Relaxed surfaces of Cu2CdGeSe3S (Cm)

Miller indices refer to the conventional cell with roughly a = 8.1 Å, b = 8.2 Å, c = 6.8 Å, beta = 125.9°. A slab's termination, or an adsorbate's site, needn't be the most stable one. Unless it was free, the lattice is the bulk crystal's, which may come from another functional.

A (110) slab (6 Cd, 12 Cu, 6 Ge, 6 S and 18 Se atoms), relaxed in r2SCAN+rVV10 with the first 22 atoms held:
48
Lattice="6.7255 0 0 -1.9949 10.3253 0 0 0 29.5123" pbc="T T F"
Se 5.931 3.66 11.513
Se 1.571 8.822 11.513
Cd 3.451 3.079 12.234
Cd -0.909 8.242 12.234
Se 6.605 0.179 12.861
Se 2.244 5.342 12.861
Cu -0.007 4.786 13.505
Cu 2.358 9.949 13.505
S 3.29 1.479 14.221
S -1.07 6.641 14.221
Ge 1.103 1.098 14.694
Ge 3.468 6.261 14.694
Se -0.121 3.084 15.201
Se 2.244 8.247 15.201
Cu 4.353 2.574 15.882
Cu -0.007 7.736 15.882
Se 3.566 4.76 16.557
Se -0.794 9.923 16.557
Cd 1.086 4.179 17.278
Cd 3.451 9.342 17.278
Se 4.239 1.279 17.906
Se -0.121 6.442 17.906
Se 4.64 4.571 7.742
Se 0.446 9.367 7.655
Cd 5.404 2.304 8.279
Cu -1.457 8.916 8.871
Cu 2.656 3.992 8.975
S 1.261 5.7 9.014
S 5.686 0.15 9.212
Ge 1.39 10.18 9.56
Ge -0.794 5.271 9.688
Se 2.278 1.974 10.123
Se 4.565 7.149 10.217
Cu -0.019 1.476 10.792
Cu 2.26 6.602 10.794
Cu 2.045 0.55 18.631
Cu 4.373 5.794 18.639
S 1.044 2.522 19.205
S 3.218 7.698 19.221
Ge 5.545 2.396 19.68
Ge 1.072 7.136 19.838
Se -0.354 9.096 20.292
Cu 2.136 4.053 20.356
Se 4.437 4.294 20.482
Cu 3.954 9.298 20.503
Cd 3.415 0.339 21.025
Se 1.127 5.762 21.634
Se 5.723 0.972 21.676

A (40-3) slab (6 Cd, 12 Cu, 6 Ge, 6 S and 18 Se atoms), relaxed in r2SCAN+rVV10 with the first 19 atoms held:
48
Lattice="8.0415 0 0 -4.0207 11.609 0 0 0 25.3503" pbc="T T F"
S 4.021 4.006 10.656
Ge 0 8.413 10.942
Cd 4.021 8.471 11
Se -1.865 7.031 11.501
Se 1.865 7.031 11.501
Cu -2.127 11.607 11.974
Cu 2.127 11.607 11.974
Se 0 10.469 12.17
S 4.021 10.518 12.532
Ge 4.021 3.316 12.818
Cd 0 3.374 12.876
Se 2.156 1.934 13.377
Se 5.886 1.934 13.377
Cu -1.894 6.51 13.85
Cu 1.894 6.51 13.85
Se 4.021 5.372 14.046
S 0 5.421 14.408
Ge 4.021 9.828 14.694
Cd 0 9.886 14.753
Ge 4.021 6.742 6.949
Se 2.239 5.247 7.677
Se 5.802 5.247 7.677
Cd 0 6.461 7.979
Se 4.021 8.848 8.332
Ge 0 1.969 8.58
S 0 8.927 8.729
Cu -1.998 9.916 8.742
Cu 1.998 9.916 8.742
Se 1.778 0.481 9.587
Se 6.264 0.481 9.587
Cd 4.021 1.702 9.656
Cu 2.06 5.063 10.06
Cu 5.982 5.063 10.06
Se 0 3.824 10.293
Se -2.127 8.428 15.203
Se 2.127 8.428 15.203
Cu 2.102 1.296 15.732
Cu 5.939 1.296 15.732
Se 0 0.14 16.053
S 4.021 0.294 16.178
Ge 0 4.597 16.569
Cd 4.021 4.757 16.735
Se 1.862 3.265 17.131
Se 6.179 3.265 17.131
Cu -2.115 7.313 17.258
Cu 2.115 7.313 17.258
Se 0 6.593 17.876
S 4.021 6.879 18.109

A (100) slab (4 Cd, 8 Cu, 4 Ge, 4 S and 12 Se atoms), relaxed in r2SCAN+rVV10 with the first 16 atoms held:
32
Lattice="6.7255 0 0 0 8.0415 0 0 0 25.0258" pbc="T T F"
Se 3.566 0 10.434
Se 6.605 2.156 10.428
Se 6.605 5.886 10.428
S 3.29 4.021 10.673
Cu 4.353 2.127 11.279
Ge 1.103 4.021 11.279
Cu 4.353 5.915 11.279
Cd 1.086 0 11.359
Se 4.239 1.865 13.667
Se 1.201 4.021 13.672
Se 4.239 6.177 13.667
S 0.925 0 13.911
Ge 5.463 0 14.517
Cu 1.988 1.894 14.517
Cu 1.988 6.147 14.517
Cd 5.446 4.021 14.597
Se 2.318 1.852 7.149
Se 2.318 6.189 7.149
Se 6.028 4.021 7.209
S 5.686 0 7.425
Ge 3.507 0 8.017
Cu 0.025 1.919 7.984
Cd 3.562 4.021 8.03
Cu 0.025 6.123 7.984
Se 5.49 0 16.941
Se 1.853 2.288 16.92
Se 1.853 5.753 16.92
Cd 2.886 0 17.104
Cu 6.28 2.195 17.191
S 5.116 4.021 17.169
Cu 6.28 5.847 17.191
Ge 3.042 4.021 18.291

A (132) slab (7 Cd, 14 Cu, 7 Ge, 7 S and 21 Se atoms), relaxed in r2SCAN+rVV10 with the first 21 atoms held:
56
Lattice="10.4545 0 0 -2.8212 10.1308 0 0 0 25.7907" pbc="T T F"
Cu -2.086 8.833 10.743
Se -0.845 6.795 11.148
Se 6.136 8.134 11.309
Ge 4.619 9.976 11.283
Cu 3.885 0.999 11.713
S 2.529 9.437 11.986
Cd 0.085 2.361 12.151
Se 1.675 0.26 12.316
Cu 6.855 3.615 12.396
Se 8.096 1.577 12.802
Ge 3.105 4.759 12.937
Se 4.623 2.916 12.963
Cu -0.45 5.912 13.366
S 1.015 4.22 13.64
Cd 6.205 7.274 13.805
Se 7.795 5.173 13.969
Cu 2.521 8.528 14.05
Se 3.761 6.49 14.456
Se 0.288 7.829 14.617
Ge -1.23 9.672 14.59
Cu 8.491 0.694 15.02
Se -1.51 5.65 7.321
Ge 2.756 0.289 7.498
Se 4.85 6.923 7.615
Cd 7.286 7.59 7.795
Se 1.297 8.381 7.77
Cu 3.538 8.765 8.115
S -2.04 9.672 8.646
Se 7.448 0.551 8.971
Cu 9.732 1.081 8.967
Se 3.472 1.769 9.449
Cd 5.872 2.622 9.411
Ge 8.951 5.118 9.537
Se -0.032 3.201 9.633
Cu 2.228 3.693 9.818
Cu 5.37 6.342 9.833
Cd 1.501 7.731 10.273
S 6.846 4.662 10.383
Se 3.18 5.612 10.699
S 7.12 9.149 15.27
Cd 4.62 2.183 15.53
Se 3.463 10.125 15.589
Cu 0.814 3.668 15.838
Se 2.125 1.367 16.055
Ge 7.715 4.394 16.256
Se 9.205 2.581 16.369
Cu 4.162 5.62 16.695
Cu 6.94 7.721 16.906
S 5.651 3.919 16.993
Cd 0.375 6.579 17.023
Se 2.093 4.726 17.447
Cu 0.319 10.056 17.443
Ge 3.294 8.819 17.509
Se 8.364 6.092 17.798
Se 4.975 7.427 18.138
S 1.403 8.623 18.566

A (40-1) slab (6 Cd, 12 Cu, 6 Ge, 6 S and 18 Se atoms), relaxed in r2SCAN+rVV10 with the first 19 atoms held:
48
Lattice="8.0415 0 0 -4.0207 11.5491 0 0 0 25.3932" pbc="T T F"
Ge 0 3.33 10.578
Cd 4.021 3.336 10.66
Se 0 10.551 10.962
S 4.021 10.353 11.269
Cu -2.127 11.543 11.552
Cu 2.127 11.543 11.552
Se -2.156 7.01 11.991
Se 2.156 7.01 11.991
Cd 0 8.429 12.546
Ge 4.021 8.423 12.464
Se 0 4.095 12.848
S 4.021 3.897 13.154
Cu 2.127 5.087 13.438
Cu 5.915 5.087 13.438
Se 2.156 0.554 13.876
Se 5.886 0.554 13.876
Ge 4.021 1.967 14.35
Cd 0 1.973 14.431
Se 4.021 9.188 14.733
Se 0 0.427 7.123
S 4.021 0.032 7.562
Cu 2.021 0.763 8.087
Cu 6.021 0.763 8.087
Se -1.868 8.31 8.201
Se 1.868 8.31 8.201
Cd 4.021 9.808 8.643
Ge 0 9.643 8.717
Se 4.021 5.38 9.098
S 0 5.186 9.352
Cu -1.932 6.347 9.641
Cu 1.932 6.347 9.641
Se 1.879 1.897 10.141
Se 6.163 1.897 10.141
S 0 8.924 15.026
Cu -1.866 10.167 15.372
Cu 1.866 10.167 15.372
Se -1.761 5.623 15.788
Se 1.761 5.623 15.788
Cd 4.021 6.793 15.751
Se 4.021 2.555 16.683
Cu 1.813 3.452 16.65
Cu 6.229 3.452 16.65
Ge 0 7.22 16.682
S 0 2.282 16.981
Cd 4.021 0.009 17.445
Se -2.243 10.36 17.727
Se 2.243 10.36 17.727
Ge 0 0.363 18.429

A (001) slab (4 Cd, 8 Cu, 4 Ge, 4 S and 12 Se atoms), relaxed in r2SCAN+rVV10 with the first 10 atoms held:
32
Lattice="5.6787 0 0 -0.0149 5.6787 0 0 0 36.1043" pbc="T T F"
Ge 1.42 1.423 15.427
Cd 4.304 4.316 15.461
S 0.163 0.163 16.836
Se 2.743 2.751 16.918
Cu 4.403 1.404 18.052
Cu 1.392 4.407 18.052
Se 5.627 3.001 19.369
Se 2.986 5.635 19.369
Cd 1.503 1.507 20.892
Ge 4.282 4.293 20.859
Cu 1.378 4.239 8.361
Se 5.359 2.793 8.463
Se 3.087 5.672 8.46
Cd 1.44 1.446 9.968
Ge 4.229 4.237 10.003
S 2.95 2.977 11.4
Se 5.56 5.559 11.493
Cu 4.205 1.542 12.61
Cu 1.528 4.211 12.631
Se 2.769 0.135 13.937
Se 0.121 2.762 13.937
S 3.023 3.035 22.268
Se 5.606 5.62 22.347
Cu 4.271 1.601 23.486
Cu 1.589 4.279 23.49
Se 2.837 0.194 24.802
Se 0.183 2.827 24.796
Ge 1.468 1.469 26.293
Cd 4.332 4.332 26.371
S 0.331 0.127 27.707
Cu 4.376 1.47 27.872
Se 2.634 2.879 27.858
